Relaxed surfaces of La4Bi2Te (I4/mmm)

Miller indices refer to the conventional cell with roughly a = 4.7 Å, c = 44.8 Å. A slab's termination, or an adsorbate's site, needn't be the most stable one. Unless it was free, the lattice is the bulk crystal's, which may come from another functional.

A (118) slab (16 Bi, 32 La and 8 Te atoms, net moment 0.9 μB), relaxed in r2SCAN+rVV10:
56
Lattice="6.5669 0 0 3.2835 26.0046 0 0 0 26.3864" pbc="T T F"
Te 3.283 5.348 7.934
Bi 6.567 12.965 8.19
La 6.567 5.337 8.285
La 3.283 12.912 8.465
La 6.567 20.047 8.75
Bi 3.283 0.714 8.916
La 5.014 23.702 8.869
La 8.12 23.702 8.869
Bi 3.283 20.742 9.06
La 6.567 1.027 9.319
Bi 6.567 8.195 9.441
La 3.283 8.067 9.717
Te 3.283 15.653 9.833
La 6.567 15.619 10.108
La 3.283 3.616 10.732
Te 6.567 3.748 10.937
La 6.567 11.098 10.959
Bi 3.283 11.112 11.071
La 3.283 18.313 11.463
Bi 6.567 18.759 11.765
Bi 3.283 24.898 11.762
La 5.035 21.836 11.86
La 8.098 21.836 11.86
La 6.567 25.497 12.096
Bi 3.283 6.479 12.475
La 6.567 6.592 12.452
Te 6.567 13.83 12.704
La 3.283 14.08 12.78
La 6.567 1.975 13.606
Te 3.283 2.225 13.683
La 3.283 9.462 13.934
Bi 6.567 9.576 13.912
La 6.567 16.562 14.29
La 5.035 20.223 14.526
La 8.098 20.223 14.526
Bi 3.283 17.161 14.624
Bi 6.567 23.3 14.622
La 3.283 23.746 14.924
Bi 6.567 4.943 15.315
La 3.283 4.957 15.427
Te 3.283 12.307 15.449
La 6.567 12.439 15.654
La 3.283 0.436 16.278
Te 6.567 0.402 16.553
La 6.567 7.987 16.67
Bi 3.283 7.86 16.946
La 3.283 15.027 17.067
Bi 3.283 21.317 17.327
Bi 6.567 15.341 17.471
La 5.014 18.357 17.518
La 8.12 18.357 17.518
La 6.567 22.012 17.637
La 6.567 3.142 17.922
La 3.283 10.717 18.102
Bi 3.283 3.089 18.197
Te 6.567 10.707 18.452

A (1 1 10) slab (16 Bi, 32 La and 8 Te atoms, net moment 2.3 μB), relaxed in r2SCAN+rVV10:
56
Lattice="6.5669 0 0 0 27.8077 0 0 0 27.0146" pbc="T T F"
Bi 3.283 10.612 7.711
La 0 10.538 7.976
La 3.283 17.527 8.998
Te 3.283 1.106 9.385
Bi 0 18.243 9.362
La 1.692 21.212 9.44
La 4.875 21.212 9.44
Te 0 13.151 9.598
La 0 1.079 9.732
La 3.283 13.14 9.825
Bi 3.283 24.219 9.827
Bi 0 8.506 10.341
La 0 24.499 10.29
La 3.283 8.68 10.357
Bi 0 3.775 11.2
La 3.283 3.616 11.433
La 0 15.609 11.517
Bi 3.283 15.997 11.88
La 3.283 26.908 11.998
Te 0 27.031 12.202
Te 3.283 11.113 12.287
La 1.756 19.039 12.262
La 4.811 19.039 12.262
La 0 11.285 12.383
Bi 0 22.09 12.46
La 3.283 22.638 12.818
Bi 3.283 6.603 12.925
La 0 6.541 12.951
Bi 3.283 1.82 14.09
La 0 1.882 14.064
La 3.283 13.592 14.196
Bi 0 14.141 14.554
La 0 24.945 14.632
Te 3.283 25.117 14.728
Te 0 9.2 14.813
La 1.756 17.191 14.753
La 4.811 17.191 14.753
La 3.283 9.322 15.017
Bi 3.283 20.233 15.134
La 0 20.621 15.498
La 3.283 4.807 15.582
Bi 0 4.647 15.814
La 0 11.731 16.724
La 3.283 27.55 16.657
Bi 0 27.724 16.673
Bi 3.283 12.011 17.187
La 3.283 23.09 17.19
La 0 7.343 17.283
Te 0 23.08 17.417
Te 3.283 7.317 17.63
La 1.692 15.018 17.575
La 4.875 15.018 17.575
Bi 0 17.987 17.653
La 3.283 18.703 18.017
La 0 25.692 19.039
Bi 3.283 25.618 19.304

A (101) slab (12 Bi, 24 La and 6 Te atoms, net moment 2.5 μB), relaxed in r2SCAN+rVV10 with the first 16 atoms held:
42
Lattice="4.6435 0 0 -2.3218 22.5639 0 0 0 29.1297" pbc="T T F"
La 2.322 15.447 12.072
Bi 2.322 18.993 12.439
La 0 21.608 12.709
Bi 0 1.659 12.98
La 0 5.206 13.347
Bi 0 8.503 13.688
La 0 11.787 14.028
Te 0 14.987 14.359
La 0 18.115 14.682
La 2.322 21.369 15.019
La 2.322 2.06 15.355
Te 2.322 5.188 15.679
La 2.322 8.388 16.01
Bi 2.322 11.672 16.35
La 2.322 14.969 16.691
Bi 2.322 18.515 17.058
La 0 22.392 7.568
Bi 2.322 20.052 7.844
Bi 0 2.144 8.351
Bi 0 8.975 8.949
La 0 5.755 9.047
La 0 12.155 9.578
Te 0 15.444 9.777
La 0 18.677 9.817
La 2.322 21.917 10.568
La 2.322 2.511 10.686
Te 2.322 5.64 11.142
La 2.322 8.836 11.338
Bi 2.322 12.141 11.711
La 0 21.112 17.42
Bi 0 1.191 17.635
La 0 4.709 17.972
Bi 0 8.018 18.314
La 0 11.315 18.669
Te 0 14.525 18.859
La 0 17.672 19.345
La 2.322 20.937 19.608
La 2.322 1.58 19.958
Te 2.322 4.723 20.302
La 2.322 7.965 20.438
La 2.322 14.269 20.96
Bi 2.322 11.123 21.063

A (100) slab (20 Bi, 40 La and 10 Te atoms, net moment 2.8 μB), relaxed in r2SCAN+rVV10:
70
Lattice="4.6435 0 0 0 44.8883 0 0 0 24.927" pbc="T T F"
La 0 22.444 7.271
Bi 2.322 13.016 7.71
Bi 2.322 31.872 7.71
Te 2.322 6.488 7.837
Bi 2.322 20.043 7.767
Bi 2.322 24.845 7.767
Te 2.322 38.401 7.837
La 0 0 7.861
La 2.322 3.313 7.865
La 2.322 41.575 7.865
La 2.322 9.771 8.03
La 2.322 35.117 8.03
La 2.322 16.171 8.12
La 2.322 28.718 8.12
La 0 19.295 10.03
La 0 25.593 10.03
La 2.322 0 10.083
Bi 0 2.657 10.099
Bi 0 9.566 10.15
La 0 12.896 10.117
La 0 31.992 10.117
Bi 0 35.322 10.15
Bi 0 42.231 10.099
La 0 6.225 10.161
Te 0 16.119 10.207
Te 0 28.769 10.207
La 0 38.663 10.161
La 2.322 22.444 10.296
La 0 0 12.464
La 2.322 3.247 12.464
Te 2.322 6.419 12.464
La 2.322 9.665 12.464
Bi 2.322 12.963 12.464
La 2.322 16.287 12.464
Bi 2.322 19.801 12.464
La 0 22.444 12.464
Bi 2.322 25.087 12.464
La 2.322 28.602 12.464
Bi 2.322 31.925 12.464
La 2.322 35.224 12.464
Te 2.322 38.469 12.464
La 2.322 41.641 12.464
La 2.322 22.444 14.631
Te 0 16.119 14.72
Te 0 28.769 14.72
La 2.322 0 14.844
Bi 0 2.657 14.828
La 0 6.225 14.766
Bi 0 9.566 14.777
La 0 12.896 14.81
La 0 31.992 14.81
Bi 0 35.322 14.777
La 0 38.663 14.766
Bi 0 42.231 14.828
La 0 19.295 14.897
La 0 25.593 14.897
La 2.322 16.171 16.807
La 2.322 28.718 16.807
La 2.322 9.771 16.897
La 2.322 35.117 16.897
La 0 0 17.066
La 2.322 3.313 17.063
Te 2.322 6.488 17.09
Te 2.322 38.401 17.09
La 2.322 41.575 17.063
Bi 2.322 13.016 17.217
Bi 2.322 20.043 17.16
Bi 2.322 24.845 17.16
Bi 2.322 31.872 17.217
La 0 22.444 17.656

A (1 1 14) slab (20 Bi, 40 La and 10 Te atoms, net moment 4.1 μB), relaxed in r2SCAN+rVV10 with the first 48 atoms held:
70
Lattice="6.5669 0 0 0 32.125 0 0 0 32.0103" pbc="T T F"
Bi 3.283 26.914 12.151
La 0 31.754 12.408
Bi 3.283 4.294 12.485
La 0 18.093 12.517
La 0 4.381 12.574
La 0 8.95 12.554
Bi 3.283 9.037 12.643
La 0 27.363 12.611
Te 3.283 31.91 12.567
Bi 3.283 18.542 12.977
La 1.642 21.554 13.711
La 4.925 21.554 13.711
Bi 0 24.565 14.445
La 3.283 29.405 14.702
Bi 0 1.945 14.779
La 3.283 6.601 14.848
La 3.283 15.744 14.811
La 3.283 2.032 14.868
Bi 0 6.688 14.937
Te 0 11.198 14.855
La 3.283 25.014 14.905
Te 0 29.56 14.861
La 3.283 11.353 15.014
Bi 0 16.193 15.271
La 1.642 19.204 16.005
La 4.925 19.204 16.005
Bi 3.283 22.216 16.739
La 0 27.056 16.996
La 0 4.252 17.142
Te 3.283 8.848 17.149
La 0 13.395 17.105
Bi 3.283 31.721 17.073
Bi 3.283 4.339 17.231
La 0 22.665 17.199
Te 3.283 27.211 17.155
La 0 31.808 17.162
La 0 9.004 17.308
Bi 3.283 13.844 17.565
La 1.642 16.855 18.299
La 4.925 16.855 18.299
Bi 0 19.867 19.033
La 3.283 1.903 19.436
Te 0 6.499 19.443
Bi 0 29.371 19.367
Bi 0 1.99 19.525
La 3.283 20.316 19.493
La 3.283 29.458 19.456
La 3.283 6.655 19.602
Te 3.283 4.364 7.926
La 0 22.943 8.134
La 0 4.367 8.266
Bi 3.283 23.438 8.428
La 1.625 26.417 9.078
La 4.942 26.417 9.078
Bi 0 29.361 9.88
Bi 0 6.84 10.107
Te 0 1.961 10.177
La 3.283 2.104 10.276
La 3.283 20.592 10.285
La 3.283 29.608 10.349
La 3.283 6.655 10.365
Bi 0 20.907 10.704
La 1.573 23.925 11.409
La 4.994 23.925 11.409
La 0 31.761 21.647
La 0 4.175 21.728
Te 3.283 4.429 21.875
Bi 3.283 31.572 21.904
La 3.283 1.947 23.719
Te 0 1.934 24.084
